Relaxed structures: MgSc2N

Films of MgSc2N with (10-10) faces were cut to different thicknesses. Each has the bulk's composition, and bare surfaces. Indices refer to the conventional cell of the ordered crystal (P63/mmc). The in-plane lattice was held at the bulk's, and all atoms relaxed.

MgSc2N (P63/mmc), relaxed in r2SCAN+rVV10:
{"group": "P6_3/mmc", "cell": {"a": 3.224, "c": 15.755}, "sites": [["Mg", "2c", "1/3", "2/3", 0.25], ["N", "2a", 0, 0, 0], ["Sc", "4f", "1/3", "2/3", 0.5767]]}

The (10-10) surface of MgSc2N (P63/mmc), 5.5 Å film, relaxed in r2SCAN:
16
Lattice="3.231 0 0 0 15.7909 0 0 0 17.6232" pbc="T T F"
Mg 0 3.948 5.568
Sc 0 9.871 7.241
Sc 0 13.815 7.241
N 1.616 8.523 7.57
N 1.616 15.164 7.57
Sc 0 0.932 7.867
Sc 0 6.963 7.867
Mg 1.616 3.948 8.059
Mg 0 11.843 9.564
Sc 1.616 8.827 9.756
Sc 1.616 14.859 9.756
N 0 0.627 10.053
N 0 7.268 10.053
Sc 1.616 1.976 10.383
Sc 1.616 5.92 10.383
Mg 1.616 11.843 12.056

The (10-10) surface of MgSc2N (P63/mmc), 5.5 Å film, relaxed in PBEsol:
16
Lattice="3.2031 0 0 0 15.7066 0 0 0 17.6232" pbc="T T F"
Mg 0 3.927 5.611
Sc 0 9.795 7.24
Sc 0 13.764 7.24
N 1.602 8.455 7.561
N 1.602 15.105 7.561
Sc 0 0.921 7.882
Sc 0 6.932 7.882
Mg 1.602 3.927 8.108
Mg 0 11.78 9.515
Sc 1.602 8.774 9.741
Sc 1.602 14.786 9.741
N 0 0.601 10.062
N 0 7.252 10.062
Sc 1.602 1.942 10.383
Sc 1.602 5.911 10.383
Mg 1.602 11.78 12.012

The (10-10) surface of MgSc2N (P63/mmc), 5.5 Å film, relaxed in r2SCAN+rVV10:
16
Lattice="3.2236 0 0 0 15.755 0 0 0 17.6232" pbc="T T F"
Mg 0 3.939 5.584
Sc 0 9.848 7.232
Sc 0 13.785 7.232
N 1.612 8.499 7.572
N 1.612 15.133 7.572
Sc 0 0.935 7.867
Sc 0 6.942 7.867
Mg 1.612 3.939 8.074
Mg 0 11.816 9.55
Sc 1.612 8.813 9.756
Sc 1.612 14.82 9.756
N 0 0.622 10.052
N 0 7.256 10.052
Sc 1.612 1.97 10.391
Sc 1.612 5.907 10.391
Mg 1.612 11.816 12.039

The (10-10) surface of MgSc2N (P63/mmc), 8.3 Å film, relaxed in r2SCAN:
24
Lattice="3.231 0 0 0 15.7909 0 0 0 20.3971" pbc="T T F"
Mg 0 3.948 6.444
Sc 0 9.548 6.778
Sc 0 14.138 6.778
N 1.616 8.339 7.4
N 1.616 15.347 7.4
Sc 0 0.938 8.151
Sc 0 6.957 8.151
Mg 0 11.843 8.781
Mg 1.616 3.948 8.969
Sc 1.616 9.206 9.476
Sc 1.616 14.48 9.476
N 0 0 10.199
N 0 7.895 10.199
Sc 1.616 1.311 10.921
Sc 1.616 6.585 10.921
Mg 1.616 11.843 11.429
Mg 0 3.948 11.616
Sc 0 8.834 12.246
Sc 0 14.853 12.246
N 1.616 0.444 12.997
N 1.616 7.452 12.997
Sc 0 1.652 13.619
Sc 0 6.243 13.619
Mg 0 11.843 13.953

The (10-10) surface of MgSc2N (P63/mmc), 8.3 Å film, relaxed in PBEsol:
24
Lattice="3.2031 0 0 0 15.7066 0 0 0 20.3971" pbc="T T F"
Mg 0 3.927 6.545
Sc 0 9.354 6.752
Sc 0 14.205 6.752
N 1.602 8.185 7.411
N 1.602 15.375 7.411
Sc 0 0.989 8.215
Sc 0 6.865 8.215
Mg 0 11.78 8.617
Mg 1.602 3.927 9.101
Sc 1.602 9.136 9.44
Sc 1.602 14.424 9.44
N 0 0 10.199
N 0 7.853 10.199
Sc 1.602 1.282 10.957
Sc 1.602 6.571 10.957
Mg 1.602 11.78 11.296
Mg 0 3.927 11.78
Sc 0 8.842 12.182
Sc 0 14.718 12.182
N 1.602 0.332 12.986
N 1.602 7.521 12.986
Sc 0 1.501 13.646
Sc 0 6.352 13.646
Mg 0 11.78 13.852

The (10-10) surface of MgSc2N (P63/mmc), 8.3 Å film, relaxed in r2SCAN+rVV10:
24
Lattice="3.2236 0 0 0 15.755 0 0 0 20.3971" pbc="T T F"
Mg 0 3.939 6.445
Sc 0 9.524 6.776
Sc 0 14.108 6.776
N 1.612 8.317 7.406
N 1.612 15.316 7.406
Sc 0 0.942 8.154
Sc 0 6.936 8.154
Mg 0 11.816 8.777
Mg 1.612 3.939 8.974
Sc 1.612 9.188 9.477
Sc 1.612 14.444 9.477
N 0 0 10.199
N 0 7.878 10.199
Sc 1.612 1.311 10.92
Sc 1.612 6.567 10.92
Mg 1.612 11.816 11.423
Mg 0 3.939 11.62
Sc 0 8.819 12.243
Sc 0 14.813 12.243
N 1.612 0.439 12.991
N 1.612 7.438 12.991
Sc 0 1.647 13.621
Sc 0 6.231 13.621
Mg 0 11.816 13.952

The (10-10) surface of MgSc2N (P63/mmc), 11.1 Å film, relaxed in r2SCAN:
32
Lattice="3.231 0 0 0 15.7909 0 0 0 23.171" pbc="T T F"
Mg 0 3.948 6.646
Sc 0 9.377 6.676
Sc 0 14.309 6.676
N 1.616 8.208 7.368
N 1.616 15.478 7.368
Sc 0 1.013 8.22
Sc 0 6.883 8.22
Mg 0 11.843 8.541
Mg 1.616 3.948 9.199
Sc 1.616 9.214 9.348
Sc 1.616 14.473 9.348
N 0 7.939 10.19
N 0 15.747 10.19
Sc 1.616 1.185 11.029
Sc 1.616 6.71 11.029
Mg 1.616 11.843 11.286
Mg 0 3.948 11.885
Sc 0 9.081 12.142
Sc 0 14.606 12.142
N 1.616 0.043 12.981
N 1.616 7.852 12.981
Sc 0 1.318 13.823
Sc 0 6.577 13.823
Mg 0 11.843 13.972
Mg 1.616 3.948 14.63
Sc 1.616 8.908 14.951
Sc 1.616 14.778 14.951
N 0 0.313 15.803
N 0 7.583 15.803
Sc 1.616 1.482 16.495
Sc 1.616 6.414 16.495
Mg 1.616 11.843 16.525

The (10-10) surface of MgSc2N (P63/mmc), 11.1 Å film, relaxed in PBEsol:
32
Lattice="3.2031 0 0 0 15.7066 0 0 0 23.171" pbc="T T F"
Mg 0 3.927 6.707
Sc 0 9.273 6.706
Sc 0 14.287 6.706
N 1.602 8.114 7.402
N 1.602 15.446 7.402
Sc 0 1.022 8.271
Sc 0 6.831 8.271
Mg 0 11.78 8.499
Mg 1.602 3.927 9.254
Sc 1.602 9.153 9.358
Sc 1.602 14.406 9.358
N 0 7.896 10.203
N 0 15.664 10.203
Sc 1.602 1.172 11.041
Sc 1.602 6.682 11.041
Mg 1.602 11.78 11.248
Mg 0 3.927 11.923
Sc 0 9.025 12.13
Sc 0 14.535 12.13
N 1.602 0.042 12.968
N 1.602 7.811 12.968
Sc 0 1.3 13.813
Sc 0 6.553 13.813
Mg 0 11.78 13.917
Mg 1.602 3.927 14.672
Sc 1.602 8.875 14.9
Sc 1.602 14.685 14.9
N 0 0.261 15.769
N 0 7.592 15.769
Sc 1.602 1.419 16.465
Sc 1.602 6.434 16.465
Mg 1.602 11.78 16.464

The (10-10) surface of MgSc2N (P63/mmc), 11.1 Å film, relaxed in r2SCAN+rVV10:
32
Lattice="3.2236 0 0 0 15.755 0 0 0 23.171" pbc="T T F"
Mg 0 3.939 6.642
Sc 0 9.354 6.677
Sc 0 14.278 6.677
N 1.612 8.186 7.378
N 1.612 15.446 7.378
Sc 0 1.016 8.226
Sc 0 6.861 8.226
Mg 0 11.816 8.543
Mg 1.612 3.939 9.202
Sc 1.612 9.195 9.353
Sc 1.612 14.438 9.353
N 0 7.921 10.192
N 0 15.712 10.192
Sc 1.612 1.186 11.031
Sc 1.612 6.691 11.031
Mg 1.612 11.816 11.285
Mg 0 3.939 11.886
Sc 0 9.064 12.14
Sc 0 14.569 12.14
N 1.612 0.043 12.979
N 1.612 7.834 12.979
Sc 0 1.317 13.818
Sc 0 6.56 13.818
Mg 0 11.816 13.969
Mg 1.612 3.939 14.628
Sc 1.612 8.894 14.945
Sc 1.612 14.739 14.945
N 0 0.309 15.793
N 0 7.569 15.793
Sc 1.612 1.477 16.494
Sc 1.612 6.401 16.494
Mg 1.612 11.816 16.529

The (10-10) surface of MgSc2N (P63/mmc), 13.9 Å film, relaxed in r2SCAN:
40
Lattice="3.231 0 0 0 15.7909 0 0 0 25.9449" pbc="T T F"
Sc 0 9.331 6.647
Sc 0 14.356 6.647
Mg 0 3.948 6.655
N 1.616 8.168 7.348
N 1.616 15.518 7.348
Sc 0 1.044 8.213
Sc 0 6.852 8.213
Mg 0 11.843 8.496
Mg 1.616 3.948 9.236
Sc 1.616 9.2 9.312
Sc 1.616 14.486 9.312
N 0 7.92 10.17
N 0 15.766 10.17
Sc 1.616 1.181 11.042
Sc 1.616 6.714 11.042
Mg 1.616 11.843 11.251
Mg 0 3.948 11.957
Sc 0 9.112 12.072
Sc 0 14.575 12.072
N 1.616 0 12.972
N 1.616 7.895 12.972
Sc 0 1.216 13.873
Sc 0 6.679 13.873
Mg 0 11.843 13.988
Mg 1.616 3.948 14.694
Sc 1.616 9.076 14.902
Sc 1.616 14.61 14.902
N 0 0.025 15.775
N 0 7.87 15.775
Sc 1.616 1.305 16.633
Sc 1.616 6.591 16.633
Mg 1.616 11.843 16.709
Mg 0 3.948 17.449
Sc 0 8.939 17.732
Sc 0 14.747 17.732
N 1.616 0.273 18.597
N 1.616 7.622 18.597
Sc 0 1.435 19.298
Sc 0 6.46 19.298
Mg 0 11.843 19.29

The (10-10) surface of MgSc2N (P63/mmc), 13.9 Å film, relaxed in PBEsol:
40
Lattice="3.2031 0 0 0 15.7066 0 0 0 25.9449" pbc="T T F"
Mg 0 3.927 6.721
Sc 0 9.228 6.689
Sc 0 14.332 6.689
N 1.602 8.078 7.39
N 1.602 15.482 7.39
Sc 0 1.05 8.273
Sc 0 6.803 8.273
Mg 0 11.78 8.469
Mg 1.602 3.927 9.299
Sc 1.602 9.139 9.335
Sc 1.602 14.421 9.335
N 0 7.879 10.194
N 0 15.681 10.194
Sc 1.602 1.165 11.064
Sc 1.602 6.688 11.064
Mg 1.602 11.78 11.224
Mg 0 3.927 11.992
Sc 0 9.052 12.072
Sc 0 14.508 12.072
N 1.602 0 12.972
N 1.602 7.853 12.972
Sc 0 1.199 13.873
Sc 0 6.655 13.873
Mg 0 11.78 13.952
Mg 1.602 3.927 14.721
Sc 1.602 9.019 14.881
Sc 1.602 14.541 14.881
N 0 0.025 15.751
N 0 7.828 15.751
Sc 1.602 1.286 16.61
Sc 1.602 6.567 16.61
Mg 1.602 11.78 16.646
Mg 0 3.927 17.476
Sc 0 8.903 17.672
Sc 0 14.656 17.672
N 1.602 0.225 18.554
N 1.602 7.629 18.554
Mg 0 11.78 19.224
Sc 0 1.374 19.256
Sc 0 6.479 19.256

The (10-10) surface of MgSc2N (P63/mmc), 13.9 Å film, relaxed in r2SCAN+rVV10:
40
Lattice="3.2236 0 0 0 15.755 0 0 0 25.9449" pbc="T T F"
Mg 0 3.939 6.653
Sc 0 9.308 6.652
Sc 0 14.325 6.652
N 1.612 8.148 7.361
N 1.612 15.485 7.361
Sc 0 1.047 8.222
Sc 0 6.83 8.222
Mg 0 11.816 8.502
Mg 1.612 3.939 9.242
Sc 1.612 9.181 9.32
Sc 1.612 14.452 9.32
N 0 7.902 10.175
N 0 15.73 10.175
Sc 1.612 1.182 11.048
Sc 1.612 6.695 11.048
Mg 1.612 11.816 11.253
Mg 0 3.939 11.96
Sc 0 9.094 12.074
Sc 0 14.539 12.074
N 1.612 0 12.972
N 1.612 7.878 12.972
Sc 0 1.216 13.871
Sc 0 6.661 13.871
Mg 0 11.816 13.985
Mg 1.612 3.939 14.692
Sc 1.612 9.06 14.897
Sc 1.612 14.573 14.897
N 0 0.025 15.77
N 0 7.853 15.77
Sc 1.612 1.304 16.625
Sc 1.612 6.574 16.625
Mg 1.612 11.816 16.703
Mg 0 3.939 17.443
Sc 0 8.925 17.723
Sc 0 14.708 17.723
N 1.612 0.27 18.584
N 1.612 7.607 18.584
Sc 0 1.43 19.293
Sc 0 6.447 19.293
Mg 0 11.816 19.292
